Relaxed point defects in VS (P63/mmc)

Each is one defect in a periodic cell, named by the atoms that it adds and removes. Nearby atoms may have rearranged, and its site needn't be the most stable one. Unless it was free, the lattice is the bulk crystal's, which may come from another functional.

One interstitial O atom (OS32V32), relaxed in r2SCAN with the lattice free:
65
Lattice="6.955 -6.1411 -5.9093 6.958 -6.1398 5.9136 -6.9724 -6.16 5.9095" pbc="T T T"
V 6.825 -6.131 -2.983
V 3.479 -6.09 -2.861
S 7.029 -8.159 -1.511
S 3.581 -8.182 -1.436
S 5.187 -5.053 -1.443
V 1.819 -9.232 -0.004
V 5.339 -9.233 -0.02
V 8.783 -9.229 -0.042
V 3.41 -6.124 -0.001
V 6.904 -6.134 -0.015
V 1.837 -3.035 -0.019
S 5.184 -13.317 1.44
S 0.042 -10.282 1.443
S 3.57 -10.277 1.442
S 7.059 -10.326 1.438
S 10.491 -10.301 1.436
S 1.665 -7.178 1.442
S 5.179 -7.19 1.448
S 0.057 -4.079 1.44
S 3.583 -4.073 1.444
S 1.648 -13.316 1.454
S 12.042 -13.309 1.452
S 8.62 -13.315 2.13
V 5.329 -15.336 2.928
V 3.406 -12.289 2.925
V -1.701 -9.234 2.89
V 1.827 -9.233 2.886
V 5.34 -9.246 2.91
V 8.791 -9.235 2.929
V -0.117 -6.118 2.885
V 3.414 -6.121 2.89
V 6.893 -6.137 2.922
V -1.67 -3.053 2.919
V 1.837 -3.033 2.905
V 8.776 -15.436 3.036
V 6.764 -12.25 3.028
S 0.018 -8.195 4.28
S 3.582 -8.175 4.313
S 1.662 -5.054 4.314
S 3.541 -14.312 4.404
S 1.648 -11.266 4.366
S -3.415 -8.174 4.395
S 7.03 -8.166 4.402
S -1.846 -5.083 4.376
S 5.172 -5.065 4.37
S 6.995 -14.32 4.478
S 5.088 -11.205 4.464
S 8.622 -11.201 4.469
V 1.8 -9.189 5.747
V -0.091 -6.172 5.74
V 3.401 -6.128 5.741
V 5.269 -15.368 5.903
V 3.339 -12.282 5.888
V 6.842 -12.265 5.909
V -1.619 -9.187 5.879
V 5.285 -9.176 5.886
V -3.558 -6.16 5.887
V 6.831 -6.145 5.889
O 1.674 -7.166 6.365
S 1.651 -13.366 7.364
S 5.098 -13.322 7.357
S 0.11 -10.233 7.355
S 3.497 -10.217 7.35
V 3.348 -12.272 8.835
S 1.647 -11.29 10.375
